Relaxed point defects in GaGe4Nb5Rh5 (I-4)

Each is one defect in a periodic cell, named by the atoms that it adds and removes. Nearby atoms may have rearranged, and its site needn't be the most stable one. Unless it was free, the lattice is the bulk crystal's, which may come from another functional.

One Nb vacancy (Ga4Ge16Nb19Rh20), relaxed in r2SCAN:
59
Lattice="9.4034 0 -5.9409 0 -9.4034 -5.9409 -9.4034 0 -5.9409" pbc="T T T"
Ge 0.918 -6.543 -14.882
Nb 0.033 -9.368 -14.833
Ge -2.808 -8.437 -14.84
Rh -4.704 -9.374 -13.379
Rh -0.945 -7.482 -13.367
Rh 2.795 -5.589 -13.412
Ga -0.084 -9.379 -11.878
Nb 6.562 -8.478 -11.867
Nb -2.853 -8.439 -11.863
Ge -5.658 -7.505 -11.894
Ge 3.768 -7.439 -11.921
Nb 0.956 -6.574 -11.916
Ge -1.89 -5.624 -11.861
Ge 1.885 -3.746 -11.89
Nb -0.915 -2.814 -11.859
Rh 1.932 -8.527 -10.48
Rh -7.53 -8.428 -10.398
Rh -3.797 -6.565 -10.387
Rh 5.65 -6.589 -10.431
Rh 0.025 -4.703 -10.374
Rh 3.755 -2.799 -10.417
Rh -1.865 -0.934 -10.352
Nb 3.761 -7.535 -8.964
Ge 0.939 -6.638 -8.963
Ga -4.729 -4.609 -8.968
Nb -7.545 -3.711 -8.971
Ge 2.815 -0.915 -8.964
Ge -2.905 -8.475 -8.878
Nb -5.691 -7.497 -8.904
Nb -1.901 -5.617 -8.923
Nb 7.499 -5.628 -8.919
Ga 4.702 -4.712 -8.938
Nb 1.919 -3.745 -8.902
Ge -0.879 -2.784 -8.875
Nb 5.586 -1.899 -8.879
Nb -3.787 -1.825 -8.941
Rh -0.981 -7.53 -7.481
Rh 2.792 -5.673 -7.464
Rh -2.799 -3.701 -7.455
Rh 6.583 -3.758 -7.408
Rh -8.474 -1.895 -7.448
Rh 1.037 -1.841 -7.364
Rh 4.598 -0.031 -7.347
Ga -0.012 -9.397 -5.953
Nb 0.908 -6.602 -5.974
Ge -1.895 -5.627 -5.976
Nb -4.701 -4.657 -5.979
Nb 4.664 -4.664 -5.976
Ge 1.854 -3.817 -5.959
Ge -3.775 -1.855 -5.955
Nb -6.599 -0.917 -5.954
Nb -0.928 -2.788 -5.918
Ge 5.702 -1.877 -5.941
Rh 3.685 -2.66 -4.595
Rh -0.03 -4.689 -4.474
Rh -1.939 -0.936 -4.417
Ge -0.972 -2.823 -2.96
Nb -0.009 -0.031 -2.988
Ge 2.807 -0.925 -2.939

One Rh vacancy (Ga4Ge16Nb20Rh19), relaxed in r2SCAN:
59
Lattice="9.4034 0 -5.9409 0 -9.4034 -5.9409 -9.4034 0 -5.9409" pbc="T T T"
Ge -2.813 -8.452 -14.85
Ge 0.917 -6.546 -14.885
Rh -0.943 -7.487 -13.405
Rh 2.786 -5.631 -13.388
Nb -2.799 -8.477 -11.888
Nb 6.591 -8.476 -11.87
Ge -5.653 -7.515 -11.884
Ge 3.773 -7.502 -11.886
Nb 0.936 -6.576 -11.883
Ge -1.872 -5.643 -11.904
Nb -4.689 -4.709 -11.885
Ge 1.872 -3.76 -11.904
Nb -0.936 -2.828 -11.883
Rh -7.526 -8.423 -10.395
Rh 1.9 -8.443 -10.382
Rh -3.741 -6.601 -10.411
Rh 5.683 -6.579 -10.398
Rh 0 -4.702 -10.397
Rh 3.741 -2.802 -10.411
Rh -1.9 -0.96 -10.382
Nb 7.692 -5.551 -9.055
Nb -7.692 -3.852 -9.055
Nb 0.007 -9.391 -8.908
Ge -2.8 -8.475 -8.908
Nb -5.629 -7.514 -8.923
Nb 3.775 -7.501 -8.905
Ge 0.941 -6.574 -8.889
Nb -1.874 -5.638 -8.91
Ga -4.704 -4.698 -8.909
Ga 4.704 -4.706 -8.909
Nb 1.874 -3.766 -8.91
Ge -0.941 -2.829 -8.889
Nb -3.775 -1.903 -8.905
Nb 5.629 -1.889 -8.923
Ge 2.8 -0.929 -8.908
Nb -0.007 -0.013 -8.908
Rh -8.461 -1.916 -7.464
Rh -0.929 -7.488 -7.405
Rh 2.786 -5.645 -7.388
Rh -2.786 -3.759 -7.388
Rh 6.617 -3.772 -7.447
Rh 0.929 -1.915 -7.405
Rh -4.702 0 -7.426
Rh 4.702 0 -7.426
Ga 0.004 -9.401 -5.944
Ge -1.845 -5.618 -5.908
Nb -4.714 -4.695 -5.944
Ge 1.845 -3.785 -5.908
Ge -3.75 -1.889 -5.943
Ge 5.631 -1.902 -5.945
Nb -6.604 -0.927 -5.947
Nb 2.812 -0.927 -5.929
Ga -0.004 -0.002 -5.944
Nb 0.85 -6.413 -5.797
Nb -0.85 -2.99 -5.797
Rh 3.721 -2.825 -4.457
Rh -1.877 -0.981 -4.454
Ge -0.917 -2.857 -3.003
Ge 2.813 -0.952 -2.968

One Ga vacancy (Ga3Ge16Nb20Rh20), relaxed in r2SCAN:
59
Lattice="9.4034 0 -5.9409 0 -9.4034 -5.9409 -9.4034 0 -5.9409" pbc="T T T"
Ge -2.795 -8.438 -14.877
Ge 0.9 -6.569 -14.865
Rh 4.666 -9.393 -13.385
Rh -0.95 -7.512 -13.375
Rh 2.777 -5.634 -13.379
Nb -2.808 -8.478 -11.881
Nb 6.519 -8.454 -11.897
Ge -5.641 -7.535 -11.915
Ge 3.737 -7.503 -11.904
Nb 0.926 -6.596 -11.882
Ge -1.901 -5.667 -11.86
Nb -4.702 -4.702 -11.853
Nb -0.949 -2.885 -11.867
Ge 1.868 -3.763 -11.848
Rh -7.575 -8.478 -10.446
Rh 1.891 -8.454 -10.389
Rh -3.769 -6.626 -10.385
Rh 5.641 -6.595 -10.428
Rh -0.011 -4.738 -10.378
Rh 3.762 -2.809 -10.428
Rh -1.829 -0.925 -10.446
Nb -5.714 -7.533 -8.958
Nb -3.689 -1.87 -8.958
Ge -2.835 -8.503 -8.899
Nb 3.777 -7.507 -8.914
Ge 0.965 -6.608 -8.887
Nb -1.87 -5.714 -8.865
Nb 7.507 -5.627 -8.909
Ga -4.702 -4.702 -8.911
Ga 4.702 -4.702 -8.911
Nb 1.896 -3.777 -8.909
Nb -7.533 -3.689 -8.865
Ge -0.9 -2.835 -8.924
Nb 5.627 -1.896 -8.914
Ge 2.795 -0.965 -8.936
Nb 0 0 -8.858
Rh -0.925 -7.575 -7.376
Rh 2.809 -5.641 -7.394
Rh -2.777 -3.769 -7.438
Rh 6.595 -3.762 -7.394
Rh 0.95 -1.891 -7.434
Rh -8.478 -1.829 -7.376
Rh -4.666 -0.011 -7.444
Nb -4.702 -4.702 -5.97
Ge -3.737 -1.901 -5.963
Ge 5.641 -1.868 -5.974
Nb -6.519 -0.949 -5.956
Nb 0.949 -6.519 -5.926
Ge -1.868 -5.641 -5.907
Ge 1.901 -3.737 -5.919
Nb -0.926 -2.808 -5.941
Nb 2.808 -0.926 -5.941
Ga 0 0 -5.941
Rh 0.011 -4.666 -4.437
Rh 3.769 -2.777 -4.444
Rh -1.891 -0.95 -4.448
Ge 2.835 -0.9 -2.958
Nb 0 0 -3.024
Ge -0.965 -2.795 -2.946

One Ge vacancy (Ga4Ge15Nb20Rh20), relaxed in r2SCAN:
59
Lattice="9.4034 0 -5.9409 0 -9.4034 -5.9409 -9.4034 0 -5.9409" pbc="T T T"
Nb 0.082 -9.383 -14.903
Ge 0.963 -6.553 -14.882
Ge -2.805 -8.429 -14.837
Rh 4.703 -9.399 -13.359
Rh -0.908 -7.516 -13.398
Rh 2.803 -5.653 -13.352
Rh -4.719 -9.345 -13.31
Nb -2.738 -8.484 -11.89
Nb 6.587 -8.462 -11.88
Ge 3.763 -7.522 -11.881
Nb 0.938 -6.595 -11.872
Ge -1.887 -5.654 -11.916
Nb 4.694 -4.704 -11.885
Ge 1.862 -3.787 -11.857
Nb -0.935 -2.811 -11.85
Rh -3.82 -6.624 -10.465
Rh 1.9 -8.455 -10.387
Rh -7.448 -8.427 -10.449
Rh 5.647 -6.594 -10.409
Rh -0.019 -4.727 -10.375
Rh 3.742 -2.841 -10.385
Rh -1.879 -0.92 -10.362
Nb -1.972 -5.654 -8.97
Ge -2.85 -8.494 -8.935
Nb -5.651 -7.516 -8.866
Nb 3.777 -7.517 -8.946
Ge 0.922 -6.618 -8.9
Nb 7.523 -5.63 -8.919
Ga -4.738 -4.691 -8.925
Ga 4.729 -4.724 -8.884
Nb -7.523 -3.76 -8.909
Nb 1.904 -3.849 -8.864
Ge -0.939 -2.82 -8.912
Nb 5.639 -1.895 -8.9
Nb -3.788 -1.809 -8.86
Ge 2.857 -0.946 -8.922
Rh -0.989 -7.496 -7.46
Rh 0.975 -1.914 -7.46
Rh 2.831 -5.71 -7.361
Rh -2.835 -3.733 -7.438
Rh 6.603 -3.741 -7.396
Rh -8.458 -1.905 -7.419
Ga 0.003 -9.387 -5.975
Nb 0.864 -6.57 -5.964
Ge -1.908 -5.618 -5.963
Nb -0.934 -2.814 -5.965
Ga 0.027 -0.018 -5.963
Nb 4.714 -4.638 -5.929
Ge 1.892 -3.768 -5.907
Ge -3.777 -1.877 -5.904
Ge 5.658 -1.855 -5.917
Nb -6.602 -0.997 -5.94
Nb 2.818 -0.931 -5.947
Rh -0.014 -4.694 -4.473
Rh -1.883 -0.955 -4.458
Rh 3.76 -2.769 -4.446
Ge -0.938 -2.82 -2.969
Nb -0.007 -0.005 -2.974
Ge 2.794 -0.911 -2.942
